Relaxed surfaces of NiMg6O8 (Cmmm)

Miller indices refer to the conventional cell with roughly a = 8.3 Å, b = 5.9 Å, c = 5.9 Å. A slab's termination, or an adsorbate's site, needn't be the most stable one. Unless it was free, the lattice is the bulk crystal's, which may come from another functional.

A (011) slab with O added as an adsorbate (24 Mg, 4 Ni and 33 O atoms), relaxed in RPBE with the first 30 atoms held:
61
Lattice="8.4949 0 0 0 8.5319 0 0 0 20.9524" pbc="T T F"
O 4.374 4.266 5.824
O 0.098 0 5.957
Mg 2.073 0 6.033
Mg 8.361 2.073 5.998
O 2.091 2.249 6.006
O 8.218 4.266 6.033
O 2.091 6.283 6.006
Mg 8.361 6.459 5.998
Mg 4.254 2.105 6.085
O 6.285 2.388 6.069
O 6.285 6.144 6.069
Mg 4.254 6.427 6.085
O 4.1 0 6.194
Mg 2.301 4.266 6.176
Ni 6.257 4.266 6.171
Mg 8.304 0 7.984
O 6.363 4.266 8.032
O 2.191 0 8.081
Mg 8.415 4.266 8.12
Ni 4.134 0 8.169
O 4.142 1.909 8.173
O 8.386 2.034 8.162
Mg 2.048 2.109 8.187
Mg 6.226 2.115 8.157
Mg 2.048 6.423 8.187
Mg 6.226 6.417 8.157
O 8.386 6.498 8.162
O 4.142 6.623 8.173
O 6.155 0 8.281
O 1.943 4.266 8.265
O 4.172 0.012 10.203
O 8.47 4.255 10.171
Mg 6.202 0.001 10.31
Mg 8.399 2.116 10.306
Mg 4.082 2.151 10.275
O 6.258 2.233 10.273
O 1.985 2.355 10.299
Ni 1.988 4.267 10.27
O 3.929 4.286 10.345
O 1.961 6.18 10.291
O 6.212 6.305 10.267
Mg 4.052 6.416 10.281
Mg 8.37 6.385 10.29
Mg 6.299 4.272 10.412
O 8.248 8.514 10.45
O 2.046 4.265 12.262
Mg 4.16 0.051 12.439
O 8.351 1.815 12.415
O 4.156 2.12 12.395
Mg 1.88 2.285 12.412
Mg 6.297 2.258 12.43
Mg 4.087 4.259 12.392
Mg 1.848 6.245 12.388
Mg 6.223 6.299 12.426
O 4.009 6.518 12.444
O 8.243 6.578 12.36
O 6.271 8.527 12.419
Ni 8.234 8.459 12.363
O 6.057 4.288 12.453
O 1.347 8.124 13.226
O 2.365 0.555 13.38

A (011) slab with O added as an adsorbate (24 Mg, 4 Ni and 33 O atoms), relaxed in RPBE with the first 30 atoms held:
61
Lattice="8.4949 0 0 0 8.5319 0 0 0 20.9524" pbc="T T F"
O 4.374 4.266 5.824
O 0.098 0 5.957
Mg 2.073 0 6.033
Mg 8.361 2.073 5.998
O 2.091 2.249 6.006
O 8.218 4.266 6.033
O 2.091 6.283 6.006
Mg 8.361 6.459 5.998
Mg 4.254 2.105 6.085
O 6.285 2.388 6.069
O 6.285 6.144 6.069
Mg 4.254 6.427 6.085
O 4.1 0 6.194
Mg 2.301 4.266 6.176
Ni 6.257 4.266 6.171
Mg 8.304 0 7.984
O 6.363 4.266 8.032
O 2.191 0 8.081
Mg 8.415 4.266 8.12
Ni 4.134 0 8.169
O 4.142 1.909 8.173
O 8.386 2.034 8.162
Mg 2.048 2.109 8.187
Mg 6.226 2.115 8.157
Mg 2.048 6.423 8.187
Mg 6.226 6.417 8.157
O 8.386 6.498 8.162
O 4.142 6.623 8.173
O 6.155 0 8.281
O 1.943 4.266 8.265
O 4.189 0 10.224
O 8.467 4.266 10.168
Mg 6.228 0 10.31
Mg 4.069 2.138 10.277
Mg 8.392 2.115 10.275
O 6.216 2.235 10.294
O 1.985 2.356 10.283
Ni 1.987 4.266 10.274
O 1.985 6.176 10.283
O 6.216 6.298 10.294
Mg 4.069 6.394 10.277
Mg 8.392 6.417 10.275
O 8.237 0 10.384
O 3.932 4.266 10.379
Mg 6.3 4.266 10.433
Ni 8.322 0.001 12.327
O 8.336 1.901 12.339
O 2.034 4.266 12.263
O 8.337 6.631 12.34
Mg 4.207 0 12.372
Mg 1.864 2.242 12.373
Mg 6.311 2.239 12.45
Mg 4.061 4.266 12.424
Mg 1.864 6.29 12.373
Mg 6.312 6.294 12.45
O 6.334 0 12.459
O 4.009 2.009 12.48
O 6.03 4.266 12.485
O 4.008 6.523 12.48
O 1.692 0.002 12.726
O 0.925 0.002 13.951

A (011) slab with O added as an adsorbate (24 Mg, 4 Ni and 33 O atoms), relaxed in RPBE with the first 30 atoms held:
61
Lattice="8.4949 0 0 0 8.5319 0 0 0 20.9524" pbc="T T F"
O 4.374 4.266 5.824
O 0.098 0 5.957
Mg 2.073 0 6.033
Mg 8.361 2.073 5.998
O 2.091 2.249 6.006
O 8.218 4.266 6.033
O 2.091 6.283 6.006
Mg 8.361 6.459 5.998
Mg 4.254 2.105 6.085
O 6.285 2.388 6.069
O 6.285 6.144 6.069
Mg 4.254 6.427 6.085
O 4.1 0 6.194
Mg 2.301 4.266 6.176
Ni 6.257 4.266 6.171
Mg 8.304 0 7.984
O 6.363 4.266 8.032
O 2.191 0 8.081
Mg 8.415 4.266 8.12
Ni 4.134 0 8.169
O 4.142 1.909 8.173
O 8.386 2.034 8.162
Mg 2.048 2.109 8.187
Mg 6.226 2.115 8.157
Mg 2.048 6.423 8.187
Mg 6.226 6.417 8.157
O 8.386 6.498 8.162
O 4.142 6.623 8.173
O 6.155 0 8.281
O 1.943 4.266 8.265
O 4.174 0.003 10.197
O 8.46 4.265 10.17
Mg 6.185 0.006 10.319
Mg 4.064 2.135 10.278
O 6.237 2.232 10.28
Mg 8.394 2.151 10.299
O 1.979 2.361 10.292
Ni 1.987 4.261 10.274
O 1.967 6.169 10.278
O 6.226 6.308 10.291
Mg 4.056 6.414 10.282
Mg 8.378 6.376 10.29
O 3.931 4.278 10.36
Mg 6.274 4.27 10.424
O 8.228 8.521 10.413
O 2.029 4.254 12.262
Mg 1.88 6.296 12.348
O 1.682 8.483 12.262
Ni 8.261 8.521 12.282
O 8.307 1.858 12.382
O 4.1 2.074 12.414
Mg 1.894 2.193 12.425
Mg 6.262 2.246 12.436
Mg 4.064 4.258 12.407
Mg 6.251 6.309 12.448
O 8.311 6.655 12.407
Mg 4.083 0.03 12.482
O 6.039 4.284 12.471
O 4.014 6.511 12.46
O 6.296 8.524 12.454
O 2.144 0.362 13.596

A (011) slab with O added as an adsorbate (24 Mg, 4 Ni and 33 O atoms), relaxed in RPBE with the first 30 atoms held:
61
Lattice="8.4949 0 0 0 8.5319 0 0 0 20.9524" pbc="T T F"
O 4.374 4.266 5.824
O 0.098 0 5.957
Mg 2.073 0 6.033
Mg 8.361 2.073 5.998
O 2.091 2.249 6.006
O 8.218 4.266 6.033
O 2.091 6.283 6.006
Mg 8.361 6.459 5.998
Mg 4.254 2.105 6.085
O 6.285 2.388 6.069
O 6.285 6.144 6.069
Mg 4.254 6.427 6.085
O 4.1 0 6.194
Mg 2.301 4.266 6.176
Ni 6.257 4.266 6.171
Mg 8.304 0 7.984
O 6.363 4.266 8.032
O 2.191 0 8.081
Mg 8.415 4.266 8.12
Ni 4.134 0 8.169
O 4.142 1.909 8.173
O 8.386 2.034 8.162
Mg 2.048 2.109 8.187
Mg 6.226 2.115 8.157
Mg 2.048 6.423 8.187
Mg 6.226 6.417 8.157
O 8.386 6.498 8.162
O 4.142 6.623 8.173
O 6.155 0 8.281
O 1.943 4.266 8.265
O 8.434 4.256 10.145
O 4.175 0.01 10.185
Mg 8.383 2.144 10.285
Mg 4.063 2.175 10.276
O 6.221 2.239 10.291
O 1.965 2.338 10.272
Ni 1.938 4.25 10.287
O 1.968 6.158 10.341
O 6.235 6.296 10.284
Mg 4.064 6.374 10.302
Mg 8.397 6.374 10.311
Mg 6.196 8.524 10.32
O 8.25 8.528 10.423
O 3.861 4.266 10.511
Mg 6.323 4.27 10.472
O 1.553 4.047 12.248
Mg 3.943 0.025 12.302
Ni 8.34 8.53 12.283
O 6.39 0.019 12.414
O 8.328 1.858 12.375
Mg 1.879 1.998 12.368
O 4.134 6.583 12.428
O 8.324 6.667 12.394
O 4.024 2.039 12.463
Mg 6.288 2.205 12.452
Mg 4.124 4.248 12.547
O 6.075 4.263 12.502
Mg 6.265 6.345 12.457
Mg 1.894 6.511 12.467
O 1.772 8.529 12.647
O 2.311 4.689 13.304

A (011) slab with O added as an adsorbate (24 Mg, 4 Ni and 33 O atoms), relaxed in RPBE with the first 30 atoms held:
61
Lattice="8.4949 0 0 0 8.5319 0 0 0 20.9524" pbc="T T F"
O 4.374 4.266 5.824
O 0.098 0 5.957
Mg 2.073 0 6.033
Mg 8.361 2.073 5.998
O 2.091 2.249 6.006
O 8.218 4.266 6.033
O 2.091 6.283 6.006
Mg 8.361 6.459 5.998
Mg 4.254 2.105 6.085
O 6.285 2.388 6.069
O 6.285 6.144 6.069
Mg 4.254 6.427 6.085
O 4.1 0 6.194
Mg 2.301 4.266 6.176
Ni 6.257 4.266 6.171
Mg 8.304 0 7.984
O 6.363 4.266 8.032
O 2.191 0 8.081
Mg 8.415 4.266 8.12
Ni 4.134 0 8.169
O 4.142 1.909 8.173
O 8.386 2.034 8.162
Mg 2.048 2.109 8.187
Mg 6.226 2.115 8.157
Mg 2.048 6.423 8.187
Mg 6.226 6.417 8.157
O 8.386 6.498 8.162
O 4.142 6.623 8.173
O 6.155 0 8.281
O 1.943 4.266 8.265
Mg 4.082 2.176 10.228
O 8.467 4.263 10.169
O 4.164 8.53 10.197
Mg 6.189 0.029 10.347
Mg 8.374 2.15 10.297
O 6.211 2.239 10.311
O 1.977 2.348 10.288
Ni 1.996 4.254 10.3
O 1.987 6.164 10.287
Mg 4.083 6.338 10.257
O 6.224 6.319 10.264
Mg 8.387 6.385 10.28
O 8.245 0.006 10.418
O 3.94 4.244 10.435
Mg 6.321 4.278 10.459
O 2.043 4.243 12.273
Mg 3.745 8.4 12.251
Ni 8.345 8.518 12.28
O 3.834 1.847 12.362
O 8.322 1.876 12.399
Mg 1.788 2.178 12.391
O 6.12 4.363 12.438
Mg 1.832 6.314 12.375
Mg 6.286 6.374 12.437
O 8.327 6.649 12.362
O 6.396 8.528 12.423
Mg 4.112 4.356 12.549
O 4.018 6.468 12.468
Mg 6.353 2.305 12.609
O 1.717 8.494 12.623
O 4.48 2.509 13.566

A (011) slab (24 Mg, 4 Ni and 32 O atoms), relaxed in RPBE with the first 30 atoms held:
60
Lattice="8.4949 0 0 0 8.5319 0 0 0 20.9524" pbc="T T F"
O 4.374 4.266 5.824
O 0.098 0 5.957
Mg 2.073 0 6.033
Mg 8.361 2.073 5.998
O 2.091 2.249 6.006
O 8.218 4.266 6.033
O 2.091 6.283 6.006
Mg 8.361 6.459 5.998
Mg 4.254 2.105 6.085
O 6.285 2.388 6.069
O 6.285 6.144 6.069
Mg 4.254 6.427 6.085
O 4.1 0 6.194
Mg 2.301 4.266 6.176
Ni 6.257 4.266 6.171
Mg 8.304 0 7.984
O 6.363 4.266 8.032
O 2.191 0 8.081
Mg 8.415 4.266 8.12
Ni 4.134 0 8.169
O 4.142 1.909 8.173
O 8.386 2.034 8.162
Mg 2.048 2.109 8.187
Mg 6.226 2.115 8.157
Mg 2.048 6.423 8.187
Mg 6.226 6.417 8.157
O 8.386 6.498 8.162
O 4.142 6.623 8.173
O 6.155 0 8.281
O 1.943 4.266 8.265
O 4.176 0 10.19
O 8.458 4.266 10.171
Mg 6.198 0 10.333
Mg 4.072 2.156 10.267
O 6.228 2.233 10.292
Mg 8.388 2.151 10.296
O 1.978 2.358 10.28
Ni 1.985 4.266 10.284
O 1.978 6.174 10.28
O 6.228 6.299 10.291
Mg 4.072 6.375 10.267
Mg 8.388 6.381 10.296
O 8.252 0 10.425
O 3.927 4.266 10.373
Mg 6.312 4.266 10.469
Mg 3.817 0 12.278
Ni 8.356 0 12.286
O 2.021 4.266 12.258
O 6.397 -0.001 12.423
O 8.33 1.878 12.385
O 4.031 2.017 12.45
Mg 1.866 2.161 12.368
Mg 4.047 4.266 12.421
Mg 1.866 6.37 12.368
O 4.03 6.516 12.45
O 8.331 6.653 12.386
Mg 6.254 2.193 12.456
O 6.021 4.267 12.497
Mg 6.254 6.339 12.457
O 1.746 0 12.626

A (011) slab with Cl added as an adsorbate (1 Cl, 24 Mg, 4 Ni and 32 O atoms, net moment 1 μB), relaxed in RPBE with the first 30 atoms held:
61
Lattice="8.4949 0 0 0 8.5319 0 0 0 20.9524" pbc="T T F"
O 4.374 4.266 5.824
O 0.098 0 5.957
Mg 2.073 0 6.033
Mg 8.361 2.073 5.998
O 2.091 2.249 6.006
O 8.218 4.266 6.033
O 2.091 6.283 6.006
Mg 8.361 6.459 5.998
Mg 4.254 2.105 6.085
O 6.285 2.388 6.069
O 6.285 6.144 6.069
Mg 4.254 6.427 6.085
O 4.1 0 6.194
Mg 2.301 4.266 6.176
Ni 6.257 4.266 6.171
Mg 8.304 0 7.984
O 6.363 4.266 8.032
O 2.191 0 8.081
Mg 8.415 4.266 8.12
Ni 4.134 0 8.169
O 4.142 1.909 8.173
O 8.386 2.034 8.162
Mg 2.048 2.109 8.187
Mg 6.226 2.115 8.157
Mg 2.048 6.423 8.187
Mg 6.226 6.417 8.157
O 8.386 6.498 8.162
O 4.142 6.623 8.173
O 6.155 0 8.281
O 1.943 4.266 8.265
O 4.168 0.007 10.172
O 8.452 4.263 10.17
Mg 4.06 2.161 10.295
O 6.224 2.232 10.294
Mg 8.387 2.16 10.299
O 1.973 2.346 10.285
Ni 1.991 4.265 10.291
O 1.977 6.164 10.292
O 6.237 6.301 10.29
Mg 4.049 6.378 10.291
Mg 8.417 6.368 10.327
Mg 6.191 8.521 10.332
O 3.919 4.267 10.404
O 8.253 8.528 10.424
Mg 6.273 4.271 10.482
O 1.964 4.239 12.162
Mg 3.752 8.525 12.262
Ni 8.355 8.528 12.277
O 6.419 0.005 12.416
O 8.318 1.867 12.386
O 4.015 1.991 12.443
Mg 1.857 2.176 12.423
O 4.067 6.555 12.376
O 8.318 6.66 12.412
Mg 6.216 2.184 12.472
O 5.987 4.264 12.492
Mg 6.223 6.352 12.471
Mg 3.988 4.305 12.657
Mg 1.848 6.275 12.679
O 1.709 8.529 12.663
Cl 2.718 4.99 14.777

A (011) slab with Cl added as an adsorbate (1 Cl, 24 Mg, 4 Ni and 32 O atoms, net moment 1 μB), relaxed in RPBE with the first 30 atoms held:
61
Lattice="8.4949 0 0 0 8.5319 0 0 0 20.9524" pbc="T T F"
O 4.374 4.266 5.824
O 0.098 0 5.957
Mg 2.073 0 6.033
Mg 8.361 2.073 5.998
O 2.091 2.249 6.006
O 8.218 4.266 6.033
O 2.091 6.283 6.006
Mg 8.361 6.459 5.998
Mg 4.254 2.105 6.085
O 6.285 2.388 6.069
O 6.285 6.144 6.069
Mg 4.254 6.427 6.085
O 4.1 0 6.194
Mg 2.301 4.266 6.176
Ni 6.257 4.266 6.171
Mg 8.304 0 7.984
O 6.363 4.266 8.032
O 2.191 0 8.081
Mg 8.415 4.266 8.12
Ni 4.134 0 8.169
O 4.142 1.909 8.173
O 8.386 2.034 8.162
Mg 2.048 2.109 8.187
Mg 6.226 2.115 8.157
Mg 2.048 6.423 8.187
Mg 6.226 6.417 8.157
O 8.386 6.498 8.162
O 4.142 6.623 8.173
O 6.155 0 8.281
O 1.943 4.266 8.265
O 4.183 0 10.193
O 8.461 4.266 10.173
Mg 6.223 0 10.326
Mg 8.389 2.11 10.284
Mg 4.076 2.156 10.276
O 6.222 2.239 10.292
O 1.98 2.361 10.278
Ni 1.981 4.266 10.283
O 1.98 6.171 10.278
O 6.222 6.293 10.292
Mg 4.076 6.376 10.276
Mg 8.389 6.421 10.284
O 8.252 0 10.421
O 3.918 4.266 10.378
Mg 6.339 4.266 10.489
Mg 3.947 0 12.325
O 2.017 4.266 12.252
O 6.331 0 12.411
Ni 8.318 0 12.39
O 8.319 1.896 12.361
Mg 1.862 2.179 12.369
Mg 4.043 4.266 12.432
Mg 1.862 6.353 12.369
O 8.319 6.636 12.361
O 1.743 0 12.506
O 4.02 2.02 12.457
Mg 6.258 2.205 12.49
O 6.015 4.266 12.503
Mg 6.258 6.327 12.49
O 4.02 6.511 12.457
Cl 8.374 0 14.683

A (011) slab with Cl added as an adsorbate (1 Cl, 24 Mg, 4 Ni and 32 O atoms, net moment 1.4 μB), relaxed in RPBE with the first 30 atoms held:
61
Lattice="8.4949 0 0 0 8.5319 0 0 0 20.9524" pbc="T T F"
O 4.374 4.266 5.824
O 0.098 0 5.957
Mg 2.073 0 6.033
Mg 8.361 2.073 5.998
O 2.091 2.249 6.006
O 8.218 4.266 6.033
O 2.091 6.283 6.006
Mg 8.361 6.459 5.998
Mg 4.254 2.105 6.085
O 6.285 2.388 6.069
O 6.285 6.144 6.069
Mg 4.254 6.427 6.085
O 4.1 0 6.194
Mg 2.301 4.266 6.176
Ni 6.257 4.266 6.171
Mg 8.304 0 7.984
O 6.363 4.266 8.032
O 2.191 0 8.081
Mg 8.415 4.266 8.12
Ni 4.134 0 8.169
O 4.142 1.909 8.173
O 8.386 2.034 8.162
Mg 2.048 2.109 8.187
Mg 6.226 2.115 8.157
Mg 2.048 6.423 8.187
Mg 6.226 6.417 8.157
O 8.386 6.498 8.162
O 4.142 6.623 8.173
O 6.155 0 8.281
O 1.943 4.266 8.265
Mg 6.105 4.266 10.078
O 4.187 0 10.207
O 8.493 4.266 10.178
Mg 6.218 0 10.313
O 8.218 0 10.278
Mg 4.042 2.125 10.289
Mg 8.392 2.102 10.293
O 6.209 2.288 10.333
O 1.978 2.36 10.293
Ni 1.97 4.266 10.29
O 1.978 6.172 10.293
O 6.209 6.244 10.332
Mg 4.042 6.406 10.289
Mg 8.391 6.43 10.293
O 4.014 4.266 10.414
Mg 3.886 0 12.348
Ni 8.367 0 12.334
O 1.976 4.266 12.263
O 6.262 0 12.419
O 8.313 1.873 12.405
Mg 6.247 2.041 12.437
Mg 1.846 2.123 12.387
Mg 3.957 4.266 12.448
Mg 1.846 6.408 12.387
Mg 6.246 6.49 12.437
O 8.313 6.658 12.405
O 4.056 2.073 12.462
O 4.058 6.457 12.462
O 1.812 -0.001 12.674
O 6.024 4.263 12.915
Cl 6.271 4.276 14.629

A (011) slab with Cl added as an adsorbate (1 Cl, 24 Mg, 4 Ni and 32 O atoms, net moment 1 μB), relaxed in RPBE with the first 30 atoms held:
61
Lattice="8.4949 0 0 0 8.5319 0 0 0 20.9524" pbc="T T F"
O 4.374 4.266 5.824
O 0.098 0 5.957
Mg 2.073 0 6.033
Mg 8.361 2.073 5.998
O 2.091 2.249 6.006
O 8.218 4.266 6.033
O 2.091 6.283 6.006
Mg 8.361 6.459 5.998
Mg 4.254 2.105 6.085
O 6.285 2.388 6.069
O 6.285 6.144 6.069
Mg 4.254 6.427 6.085
O 4.1 0 6.194
Mg 2.301 4.266 6.176
Ni 6.257 4.266 6.171
Mg 8.304 0 7.984
O 6.363 4.266 8.032
O 2.191 0 8.081
Mg 8.415 4.266 8.12
Ni 4.134 0 8.169
O 4.142 1.909 8.173
O 8.386 2.034 8.162
Mg 2.048 2.109 8.187
Mg 6.226 2.115 8.157
Mg 2.048 6.423 8.187
Mg 6.226 6.417 8.157
O 8.386 6.498 8.162
O 4.142 6.623 8.173
O 6.155 0 8.281
O 1.943 4.266 8.265
Mg 8.396 2.098 10.184
O 8.462 4.243 10.187
O 4.194 8.531 10.2
Mg 4.072 2.145 10.254
O 6.259 2.233 10.344
O 1.952 2.34 10.309
Ni 1.971 4.256 10.296
O 1.976 6.164 10.289
O 6.234 6.293 10.308
Mg 4.078 6.367 10.255
Mg 8.399 6.468 10.286
Mg 6.236 8.523 10.35
O 8.254 0.061 10.352
O 3.912 4.249 10.373
Mg 6.374 4.268 10.511
O 2.007 4.239 12.263
Mg 3.867 8.483 12.311
O 4.026 1.994 12.445
Mg 1.987 2.11 12.367
Mg 4.031 4.326 12.412
Mg 1.865 6.382 12.374
O 4.021 6.471 12.449
O 8.323 6.639 12.402
Mg 6.076 2.167 12.474
O 6.003 4.248 12.518
Mg 6.24 6.341 12.472
O 6.331 8.523 12.482
Ni 8.34 8.483 12.458
O 8.296 1.893 12.721
O 1.777 8.526 12.687
Cl 8.445 2.369 14.427
